Relaxed structures from a DFT study of Fe on Al's site in InAl7N8 (Cm)

They can include metastable forms and reference structures, such as a clean host or a free molecule. Learned potentials proposed many of the starting structures, and made any amorphous part.

A periodic cell (Al55FeIn8N64, charge +1, atomic moments summing to 3.7 μB), relaxed in r2SCAN:
128
Lattice="-10.1702 -6.3149 -0.003 10.1702 -6.3149 0.003 0.0301 -6.3149 10.9582" pbc="T T T"
N -2.974 -9.469 0.001
Al -0.027 -9.472 0.037
N 1.923 -9.476 0.03
N -8.059 -6.315 0.004
Al -5.114 -6.315 0.039
N -3.161 -6.315 0.026
In 0.003 -6.316 0.003
N 2.115 -6.315 0.008
Al 5.052 -6.314 0.03
N 7.005 -6.315 0.025
N -2.974 -3.162 0.001
Al -0.027 -3.159 0.036
N 1.923 -3.154 0.029
Al -2.545 -11.05 0.931
Al 7.626 -7.896 0.932
Al 2.538 -11.056 0.956
N -0.671 -10.941 1.017
N -0.663 -8.009 1.018
Al -7.631 -7.889 0.953
Al -2.541 -7.894 0.955
Al 2.54 -7.894 0.953
N -5.754 -7.78 1.02
N 4.421 -7.782 1.009
N -5.755 -4.85 1.02
N 4.421 -4.847 1.01
Al -2.541 -4.737 0.955
Al 2.54 -4.736 0.953
N -0.662 -4.622 1.017
N -0.671 -1.69 1.017
N -3.188 -11.038 2.748
Al -0.025 -10.995 2.746
Al 5.052 -7.881 2.746
N 6.985 -7.907 2.749
Al 5.051 -4.745 2.747
Al -0.023 -1.637 2.745
N 1.883 -11.045 2.776
N -8.286 -7.901 2.772
Al -5.092 -7.87 2.755
N -3.179 -7.869 2.765
Al -0.009 -7.906 2.757
N 1.907 -7.914 2.765
Al -5.092 -4.76 2.754
N -3.179 -4.761 2.764
Al -0.008 -4.725 2.756
N 1.908 -4.716 2.765
N -0.715 -9.464 3.534
N -5.799 -6.315 3.527
N 4.378 -6.314 3.517
N -0.714 -3.168 3.534
Fe -2.505 -12.631 3.667
N -0.597 -12.633 3.704
Al 2.492 -12.631 3.662
Al -7.583 -9.472 3.656
N -5.658 -9.469 3.662
Al 2.587 -9.471 3.658
N 4.513 -9.474 3.662
Al 7.573 -9.498 3.663
Al -2.599 -9.448 3.661
Al -2.488 -6.315 3.656
N -0.566 -6.315 3.667
Al 2.48 -6.315 3.652
N -2.918 -12.628 5.509
N 1.937 -12.63 5.51
In -10.137 -9.479 5.48
N -8.029 -9.473 5.487
Al -5.094 -9.465 5.512
N -3.141 -9.468 5.506
In 0.032 -9.466 5.483
N 2.141 -9.47 5.49
Al 5.077 -9.479 5.514
N 7.029 -9.476 5.508
In -5.058 -6.315 5.479
N -2.95 -6.315 5.486
Al -0.003 -6.314 5.518
N 1.954 -6.314 5.506
In 5.096 -6.314 5.461
Al 0.005 -12.63 5.577
Al 2.566 -14.214 6.445
Al -7.6 -11.052 6.435
Al 7.653 -11.059 6.441
Al 2.566 -11.045 6.445
Al -2.517 -7.884 6.438
Al 2.569 -7.891 6.438
Al -2.508 -14.248 6.456
N -0.642 -14.105 6.503
N -0.642 -11.155 6.503
Al -2.509 -11.009 6.458
N -5.709 -10.943 6.486
N 4.441 -10.937 6.494
N -5.729 -8.006 6.492
N 4.462 -8 6.488
N -0.639 -7.779 6.495
N -0.64 -4.85 6.496
N -3.161 -14.227 8.243
N 1.922 -14.192 8.248
Al 5.091 -14.226 8.238
N -8.243 -11.07 8.239
N 1.922 -11.068 8.247
Al -5.076 -11.035 8.239
N -3.16 -11.032 8.244
Al 5.091 -11.033 8.237
N 7.007 -11.034 8.243
N -3.163 -7.91 8.241
Al 0.01 -7.875 8.237
N 1.927 -7.875 8.242
Al 5.094 -7.909 8.242
Al 0.01 -4.755 8.238
Al 0.01 -14.195 8.25
Al 0.01 -11.065 8.251
N -0.694 -12.63 9.005
N -5.779 -9.475 8.997
N 4.391 -9.47 8.999
N -0.693 -6.315 9.004
Al -2.476 -15.793 9.133
N -0.556 -15.79 9.148
Al 2.503 -15.79 9.135
Al -7.56 -12.629 9.131
N -5.64 -12.629 9.143
Al -2.581 -12.63 9.136
Al 2.607 -12.63 9.136
N 4.527 -12.629 9.142
Al 7.588 -12.63 9.13
Al -2.476 -9.466 9.133
N -0.556 -9.47 9.147
Al 2.503 -9.47 9.134
In -5.056 -15.781 10.953
In -5.055 -9.479 10.953
In 0.034 -6.316 10.956

A periodic cell (Al55FeIn8N64, charge +3, atomic moments summing to 1.9 μB), relaxed in r2SCAN:
128
Lattice="-10.1702 -6.3149 -0.003 10.1702 -6.3149 0.003 0.0301 -6.3149 10.9582" pbc="T T T"
N -2.983 -9.476 0.017
Al -0.02 -9.462 0.024
N 1.925 -9.474 0.029
N -8.05 -6.315 0.003
Al -5.119 -6.315 0.038
N -3.164 -6.315 0.027
N 2.127 -6.314 0.009
Al 5.046 -6.315 0.022
N 7.003 -6.315 0.018
N -2.983 -3.153 0.017
Al -0.02 -3.168 0.023
N 1.925 -3.155 0.029
Al -2.515 -11.069 0.873
Al 2.544 -11.056 0.949
Al -7.627 -7.889 0.946
Al 7.654 -7.876 0.876
N -0.667 -10.944 1
N -0.66 -8.009 1.014
Al -2.536 -7.891 0.951
Al 2.54 -7.896 0.951
N -5.753 -7.781 1.02
N 4.438 -7.779 1.018
N -5.753 -4.848 1.02
N 4.438 -4.85 1.019
Al -2.536 -4.739 0.951
Al 2.539 -4.733 0.952
N -0.66 -4.621 1.013
N -0.668 -1.686 1
Al -0.011 -10.966 2.715
Al -0.007 -7.899 2.749
Al -0.007 -4.73 2.749
Al -0.011 -1.664 2.715
N -3.151 -11.163 2.813
N 1.879 -11.047 2.773
N -8.292 -7.898 2.77
Al -5.096 -7.87 2.751
N -3.179 -7.886 2.763
N 1.909 -7.917 2.764
Al 4.985 -7.869 2.769
N 7.016 -7.783 2.819
Al -5.096 -4.76 2.75
Al 4.985 -4.76 2.769
N -3.18 -4.744 2.763
N 1.909 -4.711 2.765
N -0.717 -9.465 3.53
N -5.797 -6.315 3.525
N 4.351 -6.314 3.539
N -0.718 -3.164 3.53
Fe -2.507 -12.631 3.651
N -0.692 -12.628 3.667
Al 2.496 -12.63 3.657
Al -7.589 -9.469 3.656
N -5.649 -9.475 3.662
Al 2.58 -9.474 3.658
N 4.521 -9.469 3.664
Al 7.594 -9.533 3.703
Al -2.575 -9.412 3.7
Al -2.487 -6.315 3.655
N -0.567 -6.314 3.664
Al 2.448 -6.314 3.659
N -2.928 -12.631 5.361
N 1.914 -12.63 5.497
In -10.13 -9.483 5.481
N -8.029 -9.471 5.484
Al -5.107 -9.456 5.518
N -3.152 -9.464 5.505
In 0.039 -9.463 5.484
N 2.142 -9.473 5.487
Al 5.063 -9.488 5.521
N 7.017 -9.482 5.508
In -5.062 -6.315 5.478
N -2.953 -6.315 5.48
Al -0.008 -6.315 5.52
N 1.95 -6.314 5.513
In 5.026 -6.314 5.49
Al 0.003 -12.63 5.592
Al 2.561 -14.211 6.444
Al 7.65 -11.072 6.448
Al -7.617 -11.048 6.443
Al 2.561 -11.048 6.444
Al -2.52 -7.873 6.445
Al 2.553 -7.895 6.446
Al -2.515 -14.292 6.462
N -0.667 -14.101 6.491
N -0.667 -11.159 6.49
Al -2.516 -10.969 6.462
N -5.715 -10.931 6.493
N 4.433 -10.945 6.494
N -5.736 -7.999 6.491
N 4.454 -8.013 6.495
N -0.645 -7.784 6.492
N -0.646 -4.846 6.492
N -3.17 -14.22 8.232
N 1.911 -14.19 8.24
Al 5.084 -14.223 8.238
N -8.25 -11.068 8.241
N 1.91 -11.069 8.24
Al 10.177 -11.069 8.239
Al -5.089 -11.034 8.247
N -3.169 -11.04 8.231
Al 5.084 -11.036 8.238
N 7.001 -11.032 8.243
N -3.17 -7.914 8.24
Al 0.006 -7.875 8.236
N 1.921 -7.876 8.244
Al 0.002 -14.192 8.251
Al 0.002 -11.067 8.251
Al 5.081 -7.911 8.25
N -0.7 -12.63 9.001
N -5.784 -9.47 8.997
N 4.386 -9.475 8.999
N -0.702 -6.315 8.998
Al -2.481 -15.796 9.132
N -0.567 -15.788 9.142
Al 2.497 -15.787 9.131
Al -7.563 -12.629 9.128
N -5.643 -12.63 9.143
Al -2.583 -12.63 9.138
Al 2.602 -12.629 9.13
N 4.523 -12.629 9.143
Al 7.584 -12.63 9.112
Al -2.482 -9.464 9.132
N -0.567 -9.471 9.142
Al 2.497 -9.472 9.131
In -10.113 -12.63 10.93
In -5.068 -9.483 10.948
In 0.038 -12.63 10.955
In 5.102 -9.462 10.951

A periodic cell (Al55FeIn8N64, atomic moments summing to 4.5 μB), relaxed in r2SCAN:
128
Lattice="-10.1702 -6.3149 -0.003 10.1702 -6.3149 0.003 0.0301 -6.3149 10.9582" pbc="T T T"
N -2.965 -9.468 -0.001
Al -0.023 -9.473 0.037
N 1.927 -9.474 0.027
In -10.161 -6.315 -0.003
N -8.049 -6.315 0.004
Al -5.106 -6.315 0.035
N -3.155 -6.315 0.025
N 2.111 -6.315 0.006
Al 5.059 -6.315 0.038
N 7.012 -6.315 0.029
N -2.965 -3.162 -0.001
Al -0.023 -3.156 0.037
N 1.927 -3.156 0.027
Al -2.536 -11.044 0.946
Al 7.634 -7.9 0.949
Al 2.552 -11.052 0.956
N -0.658 -10.939 1.016
N -0.659 -8.008 1.016
Al -7.618 -7.893 0.953
Al -2.538 -7.894 0.956
Al 2.542 -7.893 0.954
N -5.74 -7.781 1.012
N 4.417 -7.78 1.011
N -5.74 -4.848 1.012
N 4.417 -4.849 1.011
Al -2.538 -4.735 0.956
Al 2.542 -4.737 0.954
N -0.659 -4.622 1.016
N -0.658 -1.691 1.017
N -3.204 -11.01 2.729
N 6.966 -7.934 2.733
Al 5.076 -11.07 2.759
Al 0.001 -11.025 2.755
N 1.914 -11.029 2.762
N -8.257 -7.916 2.759
Al -5.094 -7.874 2.756
N -3.178 -7.867 2.765
Al -0.008 -7.911 2.757
N 1.907 -7.911 2.765
Al 5.063 -7.884 2.752
N -3.178 -4.763 2.765
Al -0.008 -4.719 2.757
N 1.907 -4.719 2.765
Al 5.063 -4.746 2.752
Al 0.001 -1.605 2.755
N -0.708 -9.471 3.525
N -5.798 -6.315 3.523
N 4.378 -6.315 3.52
N -0.708 -3.159 3.525
Fe -2.494 -12.63 3.644
N -0.502 -12.629 3.674
Al 2.481 -12.63 3.655
Al -7.577 -9.472 3.654
N -5.661 -9.469 3.666
Al -2.598 -9.459 3.652
Al 2.592 -9.472 3.656
N 4.509 -9.475 3.669
Al 7.573 -9.486 3.655
Al -2.491 -6.315 3.655
N -0.569 -6.315 3.666
Al 2.487 -6.315 3.653
N -2.958 -12.63 5.541
Al 0.006 -12.63 5.531
N 1.955 -12.63 5.515
In -10.148 -9.473 5.476
N -8.037 -9.472 5.485
Al -5.092 -9.471 5.514
N -3.139 -9.471 5.506
In 0.022 -9.472 5.478
N 2.133 -9.473 5.488
Al 5.078 -9.473 5.517
N 7.031 -9.473 5.508
In -5.065 -6.315 5.475
N -2.952 -6.315 5.486
Al -0.007 -6.315 5.517
N 1.946 -6.315 5.506
In 5.103 -6.315 5.474
Al -2.517 -14.219 6.447
Al 2.569 -14.211 6.439
Al 7.649 -11.054 6.438
Al -7.605 -11.049 6.433
Al -2.517 -11.04 6.448
Al 2.569 -11.048 6.439
Al -2.521 -7.89 6.435
Al 2.565 -7.895 6.436
N -0.64 -14.097 6.497
N -0.64 -11.162 6.498
N -5.727 -10.938 6.491
N 4.446 -10.937 6.497
N -5.725 -8.007 6.494
N 4.444 -8.006 6.494
N -0.642 -7.78 6.495
N -0.643 -4.85 6.495
N -3.162 -14.231 8.249
Al 0.01 -14.192 8.239
N 1.924 -14.192 8.246
Al 5.094 -14.226 8.238
N -8.246 -11.07 8.241
Al 0.01 -11.068 8.239
N 1.924 -11.069 8.245
Al -5.076 -11.032 8.234
N -3.161 -11.028 8.249
Al 5.094 -11.033 8.238
N 7.01 -11.035 8.246
N -3.16 -7.91 8.243
Al 0.009 -7.875 8.236
N 1.925 -7.876 8.244
Al 5.094 -7.913 8.237
Al 0.009 -4.755 8.237
N -0.693 -12.63 9.002
N -5.778 -9.472 9.002
N 4.392 -9.473 9.004
N -0.692 -6.315 9.005
Al -2.474 -15.789 9.132
N -0.554 -15.789 9.144
Al 2.504 -15.788 9.134
Al -7.559 -12.63 9.131
N -5.638 -12.629 9.14
Al -2.582 -12.63 9.131
Al 2.608 -12.63 9.135
N 4.529 -12.629 9.144
Al 7.589 -12.63 9.136
Al -2.474 -9.471 9.132
N -0.554 -9.47 9.144
Al 2.504 -9.472 9.134
In -5.046 -15.79 10.955
In 0.03 -12.63 10.957
In -5.046 -9.47 10.955

A periodic cell (Al55FeIn8N64, charge +2, atomic moments summing to 2.8 μB), relaxed in r2SCAN:
128
Lattice="-10.1702 -6.3149 -0.003 10.1702 -6.3149 0.003 0.0301 -6.3149 10.9582" pbc="T T T"
N -2.979 -9.476 0.015
Al -0.025 -9.469 0.031
N 1.923 -9.477 0.032
N -8.053 -6.315 0.006
Al -5.118 -6.315 0.039
N -3.164 -6.315 0.036
In 0.002 -6.315 0.003
N 2.115 -6.315 0.008
Al 5.047 -6.315 0.021
N 7.003 -6.315 0.01
N -2.979 -3.155 0.015
Al -0.025 -3.161 0.032
N 1.923 -3.152 0.032
Al -2.529 -11.069 0.896
Al 7.639 -7.877 0.9
Al 2.543 -11.056 0.955
N -0.668 -10.946 1.009
N -0.661 -8.01 1.017
Al -7.627 -7.889 0.952
Al -2.537 -7.896 0.957
Al 2.535 -7.894 0.951
N -5.751 -7.782 1.021
N 4.421 -7.778 1.007
N 4.421 -4.851 1.008
N -5.751 -4.848 1.021
Al -2.537 -4.734 0.957
Al 2.535 -4.735 0.951
N -0.661 -4.62 1.017
N -0.67 -1.685 1.01
Al -0.019 -10.988 2.733
Al 5.012 -7.865 2.748
Al 5.012 -4.764 2.75
Al -0.02 -1.642 2.734
N -3.176 -11.134 2.758
Al 5.074 -11.07 2.758
N 1.882 -11.046 2.776
N -8.289 -7.899 2.772
Al -5.096 -7.875 2.756
N -3.181 -7.89 2.768
Al -0.011 -7.903 2.755
N 1.905 -7.917 2.765
N 6.991 -7.812 2.762
N -3.181 -4.74 2.768
Al -0.011 -4.726 2.755
N 1.905 -4.712 2.765
N -0.715 -9.468 3.532
N -5.795 -6.315 3.525
N 4.357 -6.315 3.53
N -0.716 -3.161 3.532
Fe -2.509 -12.631 3.673
N -0.641 -12.628 3.713
Al 2.494 -12.63 3.663
Al -7.584 -9.471 3.654
N -5.648 -9.481 3.662
Al 2.585 -9.472 3.657
N 4.521 -9.463 3.664
Al 7.586 -9.5 3.691
Al -2.583 -9.444 3.689
Al -2.489 -6.315 3.654
N -0.57 -6.315 3.669
Al 2.459 -6.314 3.657
N -2.906 -12.63 5.466
N 1.932 -12.63 5.508
In -10.133 -9.48 5.48
N -8.024 -9.474 5.485
Al -5.095 -9.467 5.519
N -3.142 -9.474 5.51
In 0.037 -9.466 5.483
N 2.146 -9.471 5.488
Al 5.074 -9.477 5.521
N 7.027 -9.471 5.513
In -5.061 -6.315 5.479
N -2.95 -6.315 5.481
Al -0.006 -6.315 5.522
N 1.949 -6.314 5.509
In 5.082 -6.315 5.471
Al 0.007 -12.63 5.591
Al 2.567 -14.213 6.444
Al -7.607 -11.052 6.439
Al 7.651 -11.063 6.444
Al 2.567 -11.046 6.444
Al -2.519 -7.882 6.441
Al 2.562 -7.891 6.442
Al -2.502 -14.26 6.471
N -0.643 -14.107 6.506
N -0.643 -11.152 6.506
Al -2.503 -11 6.471
N -5.712 -10.942 6.491
N 4.441 -10.939 6.494
N -5.729 -8.005 6.492
N 4.457 -8.003 6.494
N -0.643 -7.782 6.494
N -0.644 -4.847 6.495
N -3.164 -14.222 8.247
N 1.919 -14.192 8.244
Al 5.089 -14.227 8.239
N -8.244 -11.069 8.24
N 1.919 -11.067 8.244
Al -5.08 -11.034 8.244
N -3.164 -11.038 8.247
Al 5.089 -11.032 8.239
N 7.006 -11.03 8.243
N -3.165 -7.916 8.24
Al 0.01 -7.873 8.237
N 1.926 -7.875 8.243
Al 5.09 -7.91 8.247
Al 0.01 -4.757 8.237
Al 0.009 -14.195 8.257
Al 0.009 -11.064 8.258
N -0.694 -12.63 9.008
N -5.784 -9.473 8.998
N 4.386 -9.471 9
N -0.699 -6.315 8.999
Al -2.48 -15.792 9.137
N -0.563 -15.794 9.147
Al 2.498 -15.789 9.134
Al -7.562 -12.63 9.131
N -5.641 -12.63 9.144
Al -2.579 -12.63 9.146
Al 2.602 -12.63 9.133
N 4.522 -12.629 9.138
Al 7.584 -12.63 9.115
Al -2.48 -9.468 9.138
N -0.563 -9.466 9.147
Al 2.498 -9.471 9.134
In 0.046 -6.316 10.943
In -5.062 -9.478 10.951
In 5.108 -9.467 10.953

A periodic cell (Al27FeIn4N32, charge +3, net moment 2 μB), relaxed in HSE06:
64
Lattice="-5.0701 6.3149 5.4776 5.0701 6.3149 -5.4776 -5.1002 6.3149 -5.4806" pbc="T T T"
Al -0.038 10.958 -8.245
N -0.739 9.459 -7.428
Al -2.596 9.41 -7.253
Fe -2.52 12.63 -7.31
N -0.719 12.63 -7.3
N -2.945 12.631 -5.621
N -2.957 6.315 -5.479
N 1.918 6.316 -5.467
Al -5.123 9.473 -5.452
In 0.012 9.468 -5.483
N 2.11 9.46 -5.46
Al -5.123 15.788 -5.452
Al -0.039 6.315 -5.447
N -3.171 9.455 -5.448
Al -0.021 12.63 -5.356
N -3.171 15.806 -5.448
Al 2.574 7.867 -4.602
N -0.655 7.787 -4.458
Al -2.547 7.873 -4.514
N -5.75 7.995 -4.487
N -5.742 10.942 -4.473
Al -2.533 10.963 -4.505
N -0.688 11.151 -4.474
N -5.742 14.319 -4.473
Al -2.534 14.298 -4.505
N -5.75 17.267 -4.487
Al -5.108 7.988 -2.768
N -3.215 4.731 -2.7
Al -0.107 4.765 -2.707
N 1.935 4.854 -2.651
N 1.935 7.777 -2.651
N -3.215 7.901 -2.701
Al -0.107 7.866 -2.707
N -3.19 11.038 -2.735
Al -5.106 11.051 -2.723
Al -0.03 11.066 -2.721
Al -5.106 14.21 -2.723
N -3.19 14.222 -2.735
N -5.808 9.487 -1.951
N -0.714 12.631 -1.963
N -0.747 6.315 -1.939
Al -2.515 3.156 -1.824
N -0.58 3.17 -1.819
Al -2.635 6.316 -1.811
Al -7.666 9.537 -1.776
Al -2.514 9.475 -1.823
N -0.58 9.46 -1.819
Al -7.577 12.631 -1.833
N -5.665 12.631 -1.815
Al -2.6 12.63 -1.85
N -3.173 6.315 0.036
In -0.052 6.315 0.001
In -5.058 9.478 -0.005
N -2.96 9.486 0.018
In -10.124 12.63 -0.028
Al -2.496 11.079 0.875
Al -2.537 4.724 0.961
N -5.758 7.795 1.003
Al -2.537 7.907 0.961
Al -7.618 11.073 0.964
N -5.725 11.159 1.02
N -3.183 4.741 2.76
Al -5.1 7.88 2.756
N -3.183 7.891 2.76

A periodic cell (Al27FeIn4N32, charge +2, net moment 3 μB), relaxed in HSE06:
64
Lattice="-5.0701 6.3149 5.4776 5.0701 6.3149 -5.4776 -5.1002 6.3149 -5.4806" pbc="T T T"
Al -0.046 10.982 -8.233
N -0.74 9.466 -7.431
Al -2.607 9.445 -7.271
Fe -2.529 12.63 -7.287
Al -2.607 15.816 -7.271
N -0.661 12.631 -7.249
N -2.976 6.315 -5.481
Al -0.047 6.315 -5.454
N 1.909 6.316 -5.471
In 0.007 9.468 -5.482
N 2.109 9.47 -5.471
N -2.922 12.631 -5.493
Al -5.121 9.472 -5.448
N -3.169 9.474 -5.449
Al -0.019 12.63 -5.36
Al -5.121 15.789 -5.447
N -3.169 15.787 -5.449
Al 2.549 7.877 -4.587
N -0.678 7.786 -4.476
Al -2.561 7.88 -4.524
N -5.76 7.995 -4.482
N -5.738 10.947 -4.477
Al -2.53 11.001 -4.491
N -0.67 11.146 -4.46
N -5.738 14.313 -4.477
Al -2.53 14.26 -4.491
N -5.76 17.266 -4.482
Al -5.115 7.963 -2.756
N -3.214 4.732 -2.704
Al -0.084 4.764 -2.735
N 1.901 4.819 -2.725
N 1.901 7.812 -2.725
N -3.214 7.9 -2.705
Al -0.083 7.867 -2.735
Al -5.106 11.045 -2.724
N -3.191 11.029 -2.715
Al -0.022 11.064 -2.714
Al -5.106 14.216 -2.724
N -3.19 14.231 -2.715
N -5.81 9.479 -1.954
N -0.717 12.63 -1.961
N -0.732 6.315 -1.949
Al -2.508 3.162 -1.826
N -0.575 3.174 -1.819
Al -2.622 6.316 -1.815
Al -2.507 9.469 -1.825
N -0.574 9.457 -1.819
Al -7.583 12.63 -1.83
N -5.671 12.631 -1.822
Al -2.606 12.63 -1.842
N -3.159 6.315 0.034
In -0.001 6.315 -0.009
In -5.062 9.478 -0.005
N -2.961 9.476 0.007
In -10.143 12.63 -0.023
Al -2.521 11.07 0.891
Al -2.531 4.728 0.956
N -5.74 7.8 1.017
Al -2.531 7.902 0.956
Al -7.632 11.065 0.954
N -5.747 11.16 1.002
N -3.175 4.739 2.761
Al -5.092 7.881 2.763
N -3.174 7.893 2.761

A periodic cell (Al27FeIn4N32, charge +1, net moment 4 μB), relaxed in HSE06:
64
Lattice="-5.0701 6.3149 5.4776 5.0701 6.3149 -5.4776 -5.1002 6.3149 -5.4806" pbc="T T T"
Al -0.049 10.987 -8.224
N -0.74 9.46 -7.433
Al -2.627 9.451 -7.302
Fe -2.528 12.631 -7.301
N -0.616 12.631 -7.258
Al -2.627 15.81 -7.302
N -2.985 6.316 -5.479
N 1.911 6.315 -5.454
N -3.17 9.469 -5.452
In 0.004 9.467 -5.486
N 2.108 9.48 -5.475
N -2.933 12.63 -5.454
N -3.17 15.792 -5.452
Al -0.044 6.316 -5.442
Al -5.123 9.474 -5.449
Al -5.123 15.787 -5.449
N -0.679 7.789 -4.471
Al -2.561 7.884 -4.528
Al 2.532 7.896 -4.547
N -5.762 8.001 -4.478
N -5.74 10.953 -4.478
Al -2.538 11.011 -4.499
N -0.669 11.149 -4.463
Al -2.538 14.249 -4.5
N -5.74 14.308 -4.478
N -5.762 17.259 -4.478
N -3.211 4.73 -2.709
Al -0.038 4.75 -2.735
N 1.895 4.727 -2.731
N -3.21 7.901 -2.71
Al -0.038 7.881 -2.734
N 1.896 7.904 -2.731
Al -5.119 7.958 -2.747
Al -5.106 11.045 -2.724
N -3.19 11.029 -2.711
Al -0.02 11.067 -2.716
Al -5.106 14.215 -2.724
N -3.19 14.231 -2.711
N -0.718 6.316 -1.963
N -5.811 9.486 -1.955
N -0.722 12.63 -1.959
Al -2.509 3.163 -1.824
N -0.584 3.165 -1.818
Al -2.61 6.316 -1.825
Al -2.509 9.468 -1.824
N -0.584 9.466 -1.818
Al -7.586 12.631 -1.831
N -5.667 12.63 -1.815
Al -2.61 12.63 -1.829
N -3.151 6.315 0.027
In 0.007 6.316 -0.022
In -5.066 9.479 -0.009
N -2.962 9.466 0.002
In -10.158 12.629 -0.014
Al -5.086 6.315 0.102
Al -2.538 11.05 0.931
Al -2.533 4.734 0.959
N -5.739 7.797 1.014
Al -2.533 7.897 0.959
Al -7.631 11.062 0.95
N -5.75 11.157 1.006
N -3.175 4.761 2.763
Al -5.09 7.879 2.761
N -3.175 7.87 2.762

A periodic cell (Al27FeIn4N32, net moment 5 μB), relaxed in HSE06:
64
Lattice="-5.0701 6.3149 5.4776 5.0701 6.3149 -5.4776 -5.1002 6.3149 -5.4806" pbc="T T T"
Al -0.03 11.027 -8.205
N -0.736 9.472 -7.435
Al -2.628 9.465 -7.308
Fe -2.525 12.631 -7.314
N -0.537 12.629 -7.283
Al -2.627 15.797 -7.308
N -2.986 6.315 -5.475
N 1.918 6.315 -5.454
N -3.17 9.473 -5.453
In 0 9.475 -5.488
N 2.105 9.479 -5.476
N -3.17 15.787 -5.454
Al -0.036 6.316 -5.44
Al -5.124 9.475 -5.445
N -2.99 12.632 -5.42
Al -0.022 12.629 -5.425
Al -5.123 15.787 -5.443
N -0.678 7.788 -4.478
Al -2.554 7.892 -4.529
Al 2.533 7.901 -4.532
N -5.755 8.003 -4.471
N -5.755 10.944 -4.47
Al -2.55 11.044 -4.512
N -0.67 11.155 -4.465
Al -2.549 14.218 -4.51
N -5.754 14.317 -4.47
N -5.756 17.259 -4.469
N -3.184 4.715 -2.721
Al -0.039 4.747 -2.732
N 1.866 4.702 -2.746
Al -5.101 7.917 -2.728
N -3.186 7.917 -2.721
Al -0.039 7.884 -2.732
N 1.867 7.93 -2.746
Al -5.107 11.037 -2.726
N -3.191 11.027 -2.707
Al -0.02 11.069 -2.721
Al -5.106 14.226 -2.725
N -3.19 14.232 -2.706
N -0.725 6.316 -1.962
N -5.805 9.474 -1.96
N -0.722 12.63 -1.957
Al -2.507 3.161 -1.825
N -0.59 3.155 -1.815
Al -2.624 6.316 -1.827
Al -2.505 9.47 -1.825
N -0.588 9.476 -1.813
Al -7.586 12.63 -1.827
N -5.666 12.631 -1.815
Al -2.612 12.629 -1.831
N -3.14 6.317 0.037
In 0.005 6.316 -0.009
In -5.072 9.472 -0.009
N -2.966 9.466 0.001
In -10.162 12.629 -0.008
Al -2.537 11.044 0.946
Al -7.625 11.053 0.948
Al -2.536 4.734 0.96
N -5.739 7.789 1.011
Al -2.535 7.898 0.962
N -5.748 11.158 1
N -3.174 4.762 2.77
Al -5.091 7.876 2.756
N -3.175 7.869 2.771

A periodic cell (Al27FeIn4N32, charge -1, net moment 4 μB), relaxed in HSE06:
64
Lattice="-5.0701 6.3149 5.4776 5.0701 6.3149 -5.4776 -5.1002 6.3149 -5.4806" pbc="T T T"
Al -0.031 11.043 -8.191
N -0.739 9.474 -7.436
Al -2.638 9.479 -7.323
Fe -2.513 12.63 -7.326
N -0.434 12.63 -7.266
Al -2.638 15.782 -7.324
N -2.998 6.315 -5.476
N 1.916 6.316 -5.456
In 5.065 6.315 -5.476
N -3.171 9.475 -5.456
In 0.001 9.475 -5.488
N 2.106 9.491 -5.486
In -5.064 12.631 -5.505
N -3.171 15.786 -5.457
Al -0.035 6.315 -5.442
Al -5.123 9.477 -5.44
Al -0.018 12.63 -5.43
Al -5.123 15.784 -5.44
N -2.99 12.631 -5.341
N -0.69 7.786 -4.49
Al -2.56 7.895 -4.535
Al 2.525 7.912 -4.522
N -5.756 8.005 -4.465
N -5.753 10.949 -4.471
Al -2.55 11.052 -4.505
N -0.662 11.152 -4.457
Al -2.549 14.21 -4.504
N -5.753 14.312 -4.471
N -5.756 17.256 -4.465
N 1.825 4.637 -2.799
N 1.824 7.994 -2.798
N -3.175 4.706 -2.73
Al -0.037 4.742 -2.74
Al -5.101 7.903 -2.713
N -3.175 7.925 -2.73
Al -0.037 7.889 -2.74
Al -5.107 11.031 -2.727
N -3.193 11.023 -2.693
Al -0.016 11.067 -2.717
Al -5.106 14.23 -2.727
N -3.193 14.238 -2.693
N -0.735 6.315 -1.967
N -5.808 9.472 -1.959
N -0.723 12.631 -1.956
N -0.595 3.148 -1.806
Al -2.504 3.163 -1.827
Al -2.641 6.316 -1.826
Al -2.504 9.468 -1.827
N -0.596 9.483 -1.806
Al -7.588 12.631 -1.825
N -5.666 12.63 -1.817
Al -2.616 12.63 -1.829
N -3.129 6.315 0.05
In -5.069 9.471 -0.01
N -2.964 9.455 -0.009
Al -7.63 11.05 0.943
Al -2.53 4.738 0.963
N -5.731 7.794 1.02
Al -2.53 7.893 0.963
Al -2.545 11.034 0.955
N -5.76 11.159 0.988
N -3.171 4.772 2.774
Al -5.086 7.879 2.761
N -3.171 7.86 2.774
